Relaxed structures: GaAs0.875Sb0.125/Zn0.4375Cd0.5625S on GaAs(110)

Each layer is strained to the substrate's lattice, and an alloy is one quasirandom cell.

A superlattice of the two layers (As28Cd18Ga32S32Sb4Zn14), relaxed in r2SCAN:
128
Lattice="7.9917 0 0 0 11.302 0 0 0 32.203" pbc="T T T"
As 1.999 9.934 1.008
Ga 0.024 0.046 1.13
Ga 3.97 0.056 1.078
As 2.002 4.351 1.082
As 5.988 4.409 1.119
Ga 0.031 5.731 1.098
Ga 3.962 5.748 1.138
As 5.991 10.02 1.077
As 3.973 1.596 2.991
As 0.02 7.197 3.034
Ga 6 8.549 2.993
As 0.022 1.591 3.053
Ga 1.994 3.021 3.102
Ga 5.998 2.994 3.106
As 3.974 7.202 3.086
Ga 1.988 8.634 3.07
Ga 3.902 0.156 4.951
Ga 0.08 0.244 5.096
As 1.981 4.416 5.123
As 6.015 4.406 5.116
Ga 4 5.802 5.111
Ga 7.99 5.84 5.074
As 1.971 10.018 5.09
Sb 6.009 10.009 5.106
As 0.024 1.586 7.146
Sb 3.99 1.565 7.114
Ga 6.085 3.055 7.149
As 0.015 7.191 7.139
As 3.983 7.19 7.139
Ga 1.999 8.634 7.138
Ga 1.925 3.079 7.174
Ga 5.993 8.564 7.245
Ga 3.986 5.789 9.139
Ga 3.995 0.079 9.238
Ga 0.009 0.152 9.154
As 1.99 4.412 9.197
As 6.012 4.411 9.179
Ga 0.019 5.811 9.167
As 1.985 10.005 9.184
As 6.013 10.006 9.208
As 0.021 1.594 11.146
As 3.982 7.177 11.143
Ga 6.009 8.53 11.142
As 3.984 1.586 11.164
Ga 2 3.012 11.201
Ga 6.001 2.987 11.187
As 0.021 7.176 11.175
Ga 1.989 8.608 11.199
Ga 3.905 0.193 13.145
Ga 0.091 0.255 13.176
As 6.013 4.397 13.206
Ga 0.004 5.828 13.207
Ga 4.001 5.809 13.176
As 1.979 10.034 13.203
Sb 6.015 10.033 13.237
As 1.989 4.398 13.251
Ga 6.103 2.955 15.183
As 3.984 7.208 15.167
Ga 1.986 8.58 15.195
As 0.029 1.483 15.271
Ga 1.911 2.985 15.269
As 0.033 7.123 15.286
Ga 6.025 8.51 15.327
Sb 3.992 1.491 15.366
S 6.133 4.252 17.145
Cd 3.955 5.597 17.158
Zn 0.035 5.657 17.216
Zn 0.028 11.215 17.158
S 1.858 4.153 17.319
S 1.976 9.795 17.252
S 6.02 9.835 17.294
Zn 3.973 11.107 17.312
S 0.106 1.225 19.098
Zn 1.969 2.623 19.121
Cd 5.993 2.628 19.1
S 7.99 7.05 19.105
Zn 6.018 8.354 19.13
S 3.867 1.242 19.168
S 3.995 7.145 19.17
Zn 1.972 8.348 19.159
S 1.991 3.952 21.049
S 5.998 9.623 21.07
S 5.984 4.087 21.169
Cd 0.038 5.573 21.173
Cd 3.942 5.575 21.15
S 1.969 9.49 21.215
Cd 0.035 11.095 21.171
Cd 3.938 11.068 21.225
Cd 6.011 2.645 23.242
Cd 1.977 2.651 23.229
S 3.876 7.012 23.225
S 7.99 1.084 23.331
S 0.125 6.914 23.33
Zn 1.974 8.343 23.269
Cd 6.024 8.352 23.261
S 3.993 1.124 23.352
S 6.113 4.245 25.196
Zn 0.038 5.575 25.246
S 1.995 9.729 25.202
S 1.872 4.11 25.302
Cd 3.951 5.543 25.268
S 5.992 9.855 25.311
Zn 0.036 11.074 25.26
Zn 3.955 11.082 25.257
S 0.123 1.204 27.108
S 3.866 1.248 27.078
Zn 1.97 2.633 27.111
Cd 6.009 2.618 27.134
S 0.002 7.054 27.063
Zn 1.977 8.358 27.125
Zn 6.018 8.362 27.109
S 3.997 7.149 27.209
S 1.998 3.977 29.014
S 6.007 9.625 29.043
Cd 0.041 5.58 29.14
Cd 3.942 11.059 29.137
S 5.991 4.106 29.172
Cd 3.949 5.581 29.203
S 1.983 9.47 29.2
Cd 0.051 11.086 29.208
S 3.999 1.193 31.239
S 7.989 1.215 31.302
Cd 2.008 2.779 31.251
Cd 5.985 2.787 31.332
S 0.111 6.964 31.3
S 3.882 6.98 31.343
Zn 1.992 8.398 31.307
Cd 5.997 8.427 31.264
